Relaxed structures: C2/m NbSb2(10-1) on Pm-3m Ca3SnO(100)

4 cells of NbSb2(10-1) on 6 of Ca3SnO(100), with [101] along [010]; the film is strained by +1.8% and −1.4% in the plane and +0.1% along its normal. The learned potential PET-MAD placed the film on the substrate, for up to three pairs of terminations. DFT then relaxed up to 6 Å on each side of the interface, with the rest of the substrate held and the rest of the film rigid, and the same atoms of each slab alone.

The interface (90 Ca, 24 Nb, 30 O, 48 Sb and 30 Sn atoms), relaxed in r2SCAN+rVV10:
222
Lattice="-9.6175 0 0 0 -14.4263 0 0 0 50.4" pbc="T T F"
O -2.347 -12.019 6.844
O -2.347 -7.21 6.844
O -2.347 -2.402 6.844
Ca -0.239 -12.022 6.894
Ca -2.869 -9.621 6.858
Ca -0.239 -7.213 6.894
Ca -2.869 -4.813 6.858
Ca -0.239 -2.404 6.894
Ca -2.869 -0.004 6.858
Sn -0.009 -9.616 8.972
Sn -0.009 -4.808 8.972
Sn -0.009 0.001 8.972
Ca -6.953 -12.023 9.076
Ca -2.686 -12.023 9.129
Ca -6.953 -7.214 9.076
Ca -2.686 -7.214 9.129
Ca -6.953 -2.405 9.076
Ca -2.686 -2.405 9.129
Sn -4.825 -9.618 9.307
Sn -4.825 -4.809 9.307
Sn -4.825 0 9.307
Ca -0.005 -12.02 11.409
Ca -0.005 -7.211 11.409
Ca -0.005 -2.402 11.409
O -7.233 -12.023 11.483
Ca -7.229 -9.616 11.496
Ca -2.39 -9.617 11.535
O -7.233 -7.214 11.483
Ca -7.229 -4.808 11.496
Ca -2.39 -4.808 11.535
O -7.233 -2.405 11.483
Ca -7.229 0.001 11.496
Ca -2.39 0.001 11.535
Ca -4.811 -12.021 11.623
O -2.388 -12.023 11.561
Ca -4.811 -7.212 11.623
O -2.388 -7.214 11.561
Ca -4.811 -2.403 11.623
O -2.388 -2.405 11.561
Ca -7.213 -12.022 13.921
Ca -2.404 -12.022 13.921
Sn -4.809 -9.618 13.921
Sn 0 -9.618 13.921
Ca -7.213 -7.213 13.921
Ca -2.404 -7.213 13.921
Sn -4.809 -4.809 13.921
Sn 0 -4.809 13.921
Ca -7.213 -2.404 13.921
Ca -2.404 -2.404 13.921
Sn -4.809 0 13.921
Sn 0 0 13.921
O -7.213 -12.022 16.325
Ca -4.809 -12.022 16.325
O -2.404 -12.022 16.325
Ca 0 -12.022 16.325
Ca -7.213 -9.618 16.325
Ca -2.404 -9.618 16.325
O -7.213 -7.213 16.325
Ca -4.809 -7.213 16.325
O -2.404 -7.213 16.325
Ca 0 -7.213 16.325
Ca -7.213 -4.809 16.325
Ca -2.404 -4.809 16.325
O -7.213 -2.404 16.325
Ca -4.809 -2.404 16.325
O -2.404 -2.404 16.325
Ca 0 -2.404 16.325
Ca -7.213 0 16.325
Ca -2.404 0 16.325
Ca -7.213 -12.022 18.73
Ca -2.404 -12.022 18.73
Sn -4.809 -9.618 18.73
Sn 0 -9.618 18.73
Ca -7.213 -7.213 18.73
Ca -2.404 -7.213 18.73
Sn -4.809 -4.809 18.73
Sn 0 -4.809 18.73
Ca -7.213 -2.404 18.73
Ca -2.404 -2.404 18.73
Sn -4.809 0 18.73
Sn 0 0 18.73
O -7.213 -12.022 21.134
Ca -4.809 -12.022 21.134
O -2.404 -12.022 21.134
Ca 0 -12.022 21.134
Ca -7.213 -9.618 21.134
Ca -2.404 -9.618 21.134
O -7.213 -7.213 21.134
Ca -4.809 -7.213 21.134
O -2.404 -7.213 21.134
Ca 0 -7.213 21.134
Ca -7.213 -4.809 21.134
Ca -2.404 -4.809 21.134
O -7.213 -2.404 21.134
Ca -4.809 -2.404 21.134
O -2.404 -2.404 21.134
Ca 0 -2.404 21.134
Ca -7.213 0 21.134
Ca -2.404 0 21.134
Ca -7.213 -12.022 23.538
Ca -2.404 -12.022 23.538
Sn -4.809 -9.618 23.538
Sn 0 -9.618 23.538
Ca -7.213 -7.213 23.538
Ca -2.404 -7.213 23.538
Sn -4.809 -4.809 23.538
Sn 0 -4.809 23.538
Ca -7.213 -2.404 23.538
Ca -2.404 -2.404 23.538
Sn -4.809 0 23.538
Sn 0 0 23.538
Ca -0.024 -2.397 25.825
Ca -7.18 -14.4 25.949
Ca -2.423 -14.41 25.93
Ca -9.611 -12 25.925
O -7.216 -12.016 25.894
O -7.219 -7.214 25.909
O -2.412 -7.232 25.942
Ca -0.02 -7.231 25.87
Ca -7.184 -4.803 25.896
Ca -2.437 -4.818 25.928
O -7.225 -2.403 25.863
O -2.404 -2.409 25.888
O -2.407 -11.999 25.969
Ca -7.19 -9.638 26.002
Ca -2.424 -9.622 26.003
Ca -4.804 -7.223 26.039
Ca -4.8 -2.413 25.954
Ca -4.822 -12.017 26.112
Sn -0.055 -4.785 28.042
Sn -0.058 -0.035 28.084
Sn -4.761 -4.752 28.235
Sn -4.703 -0.161 28.233
Sn -0.002 -9.553 28.297
Ca -7.462 -2.427 28.326
Ca -7.457 -7.073 28.387
Ca -2.225 -2.432 28.426
Sn -4.802 -9.587 28.473
Ca -2.201 -7.163 28.536
Ca -2.186 -12.021 28.578
Ca -7.587 -12.08 28.762
O -7.38 -2.511 30.515
O -7.165 -12.998 30.608
O -7.395 -6.742 30.581
Ca -5.208 -2.535 30.625
Ca -5.198 -6.694 30.67
Ca -5.093 -12.857 30.771
Ca -8.152 -4.595 31.012
Ca -8.157 -0.426 31.121
Ca -8.238 -8.57 31.374
Sb -1.608 -11.654 32.531
Sb -1.659 -8.007 32.509
Sb -1.671 -4.426 32.526
Sb -1.7 -0.809 32.53
Sb -5.437 -4.492 33.07
Sb -5.421 -0.733 33.142
Sb -5.488 -8.156 33.278
Sb -5.496 -11.529 33.431
Nb -3.456 -13.389 34.026
Nb -3.388 -9.852 34.012
Nb -3.469 -6.273 33.984
Nb -3.477 -2.631 33.964
Nb -0.486 -13.458 34.519
Nb -0.476 -9.825 34.544
Nb -0.488 -6.211 34.519
Nb -0.5 -2.621 34.511
Sb -7.829 -4.422 34.842
Sb -7.885 -11.635 34.948
Sb -7.865 -8.023 34.903
Sb -7.826 -0.815 34.85
Sb -2.232 -11.636 35.91
Sb -2.253 -8.022 35.897
Sb -2.283 -4.43 35.863
Sb -2.276 -0.826 35.872
Sb -4.977 -13.435 36.497
Sb -4.954 -9.837 36.513
Sb -4.976 -6.23 36.482
Sb -4.978 -2.621 36.471
Sb -9.028 -13.456 37.196
Sb -9.027 -9.825 37.216
Sb -9.025 -6.208 37.188
Sb -9.027 -2.622 37.173
Nb -6.893 -11.635 37.737
Nb -6.885 -8.027 37.722
Nb -6.882 -4.418 37.706
Nb -6.884 -0.818 37.707
Nb -3.741 -11.639 38.428
Nb -3.741 -8.033 38.428
Nb -3.741 -4.426 38.428
Nb -3.741 -0.819 38.428
Sb -1.617 -13.44 39
Sb -1.617 -9.833 39
Sb -1.617 -6.227 39
Sb -1.617 -2.62 39
Sb -5.576 -13.435 39.71
Sb -5.576 -9.828 39.71
Sb -5.576 -6.222 39.71
Sb -5.576 -2.615 39.71
Sb -8.339 -11.628 40.323
Sb -8.339 -8.021 40.323
Sb -8.339 -4.415 40.323
Sb -8.339 -0.808 40.323
Sb -2.783 -11.633 41.325
Sb -2.783 -8.027 41.325
Sb -2.783 -4.42 41.325
Sb -2.783 -0.814 41.325
Nb -0.512 -13.434 41.631
Nb -0.512 -9.827 41.631
Nb -0.512 -6.221 41.631
Nb -0.512 -2.614 41.631
Nb -7.053 -13.43 42.159
Nb -7.053 -9.824 42.159
Nb -7.053 -6.217 42.159
Nb -7.053 -2.611 42.159
Sb -5.07 -11.641 43.095
Sb -5.07 -8.034 43.095
Sb -5.07 -4.428 43.095
Sb -5.07 -0.821 43.095
Sb -8.915 -11.633 43.591
Sb -8.915 -8.027 43.591
Sb -8.915 -4.42 43.591
Sb -8.915 -0.814 43.591

The strained slab of C2/m NbSb2(10-1) alone (24 Nb and 48 Sb atoms), relaxed in r2SCAN+rVV10:
72
Lattice="-9.6175 0 0 0 -14.4263 0 0 0 24" pbc="T T F"
Sb -1.614 -11.626 6.562
Sb -1.614 -8.02 6.562
Sb -1.614 -4.413 6.562
Sb -1.614 -0.806 6.562
Sb -5.498 -11.626 7.071
Sb -5.498 -8.02 7.071
Sb -5.498 -4.413 7.071
Sb -5.498 -0.807 7.071
Nb -3.497 -13.43 7.861
Nb -3.497 -9.823 7.861
Nb -3.497 -6.216 7.861
Nb -3.497 -2.61 7.861
Nb -0.406 -13.429 8.439
Nb -0.406 -9.822 8.439
Nb -0.406 -6.216 8.439
Nb -0.406 -2.609 8.439
Sb -7.786 -11.626 8.811
Sb -7.786 -8.019 8.811
Sb -7.786 -4.412 8.811
Sb -7.786 -0.806 8.811
Sb -2.26 -11.626 9.755
Sb -2.26 -8.02 9.755
Sb -2.26 -4.413 9.755
Sb -2.26 -0.807 9.755
Sb -4.956 -13.429 10.379
Sb -4.956 -9.823 10.379
Sb -4.956 -6.216 10.379
Sb -4.956 -2.61 10.379
Sb -9.005 -13.428 11.108
Sb -9.005 -9.821 11.108
Sb -9.005 -6.214 11.108
Sb -9.005 -2.608 11.108
Nb -6.865 -11.624 11.627
Nb -6.865 -8.017 11.627
Nb -6.865 -4.411 11.627
Nb -6.865 -0.804 11.627
Nb -3.725 -11.629 12.324
Nb -3.725 -8.022 12.324
Nb -3.725 -4.415 12.324
Nb -3.725 -0.809 12.324
Sb -1.601 -13.429 12.896
Sb -1.601 -9.823 12.896
Sb -1.601 -6.216 12.896
Sb -1.601 -2.609 12.896
Sb -5.56 -13.424 13.606
Sb -5.56 -9.818 13.606
Sb -5.56 -6.211 13.606
Sb -5.56 -2.605 13.606
Sb -8.323 -11.617 14.219
Sb -8.323 -8.011 14.219
Sb -8.323 -4.404 14.219
Sb -8.323 -0.797 14.219
Sb -2.767 -11.623 15.221
Sb -2.767 -8.016 15.221
Sb -2.767 -4.41 15.221
Sb -2.767 -0.803 15.221
Nb -0.495 -13.423 15.527
Nb -0.495 -9.817 15.527
Nb -0.495 -6.21 15.527
Nb -0.495 -2.604 15.527
Nb -7.037 -13.42 16.055
Nb -7.037 -9.813 16.055
Nb -7.037 -6.206 16.055
Nb -7.037 -2.6 16.055
Sb -5.054 -11.63 16.991
Sb -5.054 -8.024 16.991
Sb -5.054 -4.417 16.991
Sb -5.054 -0.811 16.991
Sb -8.898 -11.623 17.487
Sb -8.898 -8.016 17.487
Sb -8.898 -4.41 17.487
Sb -8.898 -0.803 17.487
